Relaxed structures: F-43m SiGe(110) on C2/c ZrMo2O8(001)

2 cells of SiGe(110) on 1 of ZrMo2O8(001), with [1-1-2] along [1-10]; the film is strained by +3.8% and +0.4% in the plane and −1.2% along its normal. The learned potential PET-MAD placed the film on the substrate, for up to three pairs of terminations. DFT then relaxed up to 6 Å on each side of the interface, with the rest of the substrate held and the rest of the film rigid, and the same atoms of each slab alone.

The interface (Ge24H4Mo12O48Si24Zr6), relaxed in r2SCAN+rVV10:
118
Lattice="6.9537 0 0 2.5202 6.481 0 0 0 56" pbc="T T F"
O 4.474 0.001 7.033
O 7.08 1.477 7.202
O 8.525 4.081 7.819
O 5.857 3.843 7.986
O 4.037 5.753 8.004
Mo 7.239 2.905 8.301
Zr 8.943 6.142 8.27
Mo 5.728 6.415 8.28
O 2.803 1.538 8.658
O 6.605 1.325 9.519
O 7.09 5.941 9.473
O 7.4 3.368 10.253
O 2.419 5.29 10.291
O 3.978 3.043 10.889
O 5.205 5.462 11.079
Mo 6.64 1.821 11.41
Mo 3.69 4.602 11.447
Zr 7.308 5.13 11.442
O 5.271 0.741 11.707
O 0.993 0.944 12.008
O 6.466 3.333 12.497
O 2.004 4.552 12.61
O 4.188 4.441 13.385
O 6.68 5.66 13.498
O 2.688 1.522 14.047
O 5.378 1.754 14.319
Mo 2.485 4.364 14.525
Mo 4.015 0.654 14.623
Zr 5.841 3.804 14.574
O 7.919 3.492 14.83
O 9.11 5.916 15.101
O 3.807 3.694 15.651
O 5.846 5.575 15.764
O 4.014 1.17 16.539
O 6.053 3.051 16.652
O 0.75 0.829 17.202
O 1.94 3.253 17.473
Zr 4.019 2.941 17.729
Mo 5.845 6.091 17.68
Mo 7.375 2.381 17.778
O 4.482 4.991 17.984
O 7.172 5.223 18.255
O 3.18 1.085 18.805
O 5.671 2.304 18.918
O 0.902 2.193 19.693
O 3.394 3.412 19.806
O 8.798 5.682 20.452
O 4.533 6.016 20.656
Mo 6.162 2.191 20.812
Zr 2.593 1.546 20.902
Mo 3.215 4.849 20.956
O 4.684 1.271 21.14
O 5.833 3.738 21.388
O 7.496 1.514 21.976
O 2.527 3.308 22.13
O 2.844 0.761 22.936
O 3.208 5.404 22.913
O 7.469 4.914 23.607
Zr 0.969 0.804 23.837
O 5.507 1.451 23.838
Mo 4.398 0.14 24.042
Mo 2.241 4.063 23.952
O 7.85 2.591 25.049
O 3.588 3.456 25.024
O 2.634 0.11 25.21
O 9.144 6.027 25.162
Si 6.959 2.553 26.437
Ge 4.71 3.574 26.514
Si 4.786 5.969 26.702
Ge 6.942 0.189 26.852
Si 3.501 2.669 28.433
Ge 8.131 3.42 28.405
Ge 3.494 0.262 28.548
Si 8.193 5.808 28.607
Ge 6.932 0.205 30.445
Si 6.981 2.623 30.385
Ge 4.7 3.464 30.387
Si 4.769 5.886 30.422
Ge 3.441 0.211 32.341
Si 3.508 2.635 32.341
Ge 8.178 3.451 32.341
Si 8.245 5.875 32.341
Ge 6.918 0.211 34.273
Si 6.985 2.635 34.272
Ge 4.701 3.451 34.273
Si 4.768 5.875 34.272
Ge 3.441 0.211 36.204
Si 3.508 2.635 36.204
Ge 8.178 3.451 36.204
Si 8.245 5.875 36.204
Ge 6.918 0.211 38.136
Si 6.985 2.635 38.135
Ge 4.701 3.451 38.136
Si 4.768 5.875 38.135
Ge 3.441 0.211 40.067
Si 3.508 2.635 40.067
Ge 8.178 3.451 40.067
Si 8.245 5.875 40.067
Ge 6.918 0.211 41.999
Si 6.985 2.635 41.998
Ge 4.701 3.451 41.999
Si 4.768 5.875 41.998
Ge 3.441 0.204 43.928
Si 3.509 2.63 43.929
Ge 8.178 3.444 43.928
Si 8.246 5.87 43.929
Ge 6.924 0.203 45.857
Si 6.98 2.62 45.857
Ge 4.707 3.444 45.857
Si 4.763 5.861 45.857
Ge 3.47 0.217 47.726
Si 3.487 2.607 47.741
Ge 8.207 3.458 47.726
Si 8.224 5.848 47.741
H 7.52 2.991 49.021
H 4.155 3.069 48.996
H 5.303 6.231 49.021
H 8.892 6.309 48.996

The strained slab of F-43m SiGe(110) alone (Ge24H4Si24), relaxed in r2SCAN+rVV10:
52
Lattice="6.9537 0 0 2.5202 6.481 0 0 0 35.84" pbc="T T F"
Ge 6.922 0.053 6.612
Ge 4.706 3.294 6.612
Si 6.765 2.324 7.359
Si 4.548 5.564 7.359
Ge 3.608 0.17 8.721
Si 3.643 2.573 8.686
Ge 1.391 3.41 8.721
Si 8.38 5.813 8.686
Si 7.074 2.542 10.642
Si 4.857 5.782 10.642
Ge 0.055 0.118 10.651
Ge 4.791 3.359 10.651
Ge 3.536 0.125 12.589
Si 3.603 2.548 12.589
Ge 1.319 3.365 12.589
Si 8.34 5.789 12.589
Ge 0.059 0.125 14.521
Si 7.08 2.548 14.52
Ge 4.796 3.365 14.521
Si 4.863 5.789 14.52
Ge 3.536 0.125 16.452
Si 3.603 2.548 16.452
Ge 1.319 3.365 16.452
Si 8.34 5.789 16.452
Ge 0.059 0.125 18.384
Si 7.08 2.548 18.383
Ge 4.796 3.365 18.384
Si 4.863 5.789 18.383
Ge 3.536 0.125 20.315
Si 3.603 2.548 20.315
Ge 1.319 3.365 20.315
Si 8.34 5.789 20.315
Ge 0.059 0.125 22.247
Si 7.08 2.548 22.247
Ge 4.796 3.365 22.247
Si 4.863 5.789 22.247
Ge 3.536 0.117 24.176
Si 3.604 2.544 24.177
Ge 1.319 3.358 24.176
Si 8.341 5.784 24.177
Ge 0.065 0.117 26.105
Si 7.075 2.534 26.105
Ge 4.802 3.358 26.105
Si 4.858 5.775 26.105
Ge 3.564 0.131 27.974
Si 3.582 2.521 27.989
Ge 1.348 3.372 27.974
Si 8.319 5.762 27.989
H 4.25 2.982 29.244
H 8.986 6.223 29.244
H 7.615 2.905 29.27
H 5.398 6.145 29.27
